Relaxed crystal structures

Mg4Al6O12S (I-43m), relaxed in r2SCAN:
{"group": "I-43m", "cell": {"a": 8.535}, "sites": [["Mg", "8c", 0.1695, 0.1695, 0.1695], ["Al", "12d", 0.25, 0.5, 0], ["O", "24g", 0.1366, 0.1366, 0.396], ["S", "2a", 0, 0, 0]]}
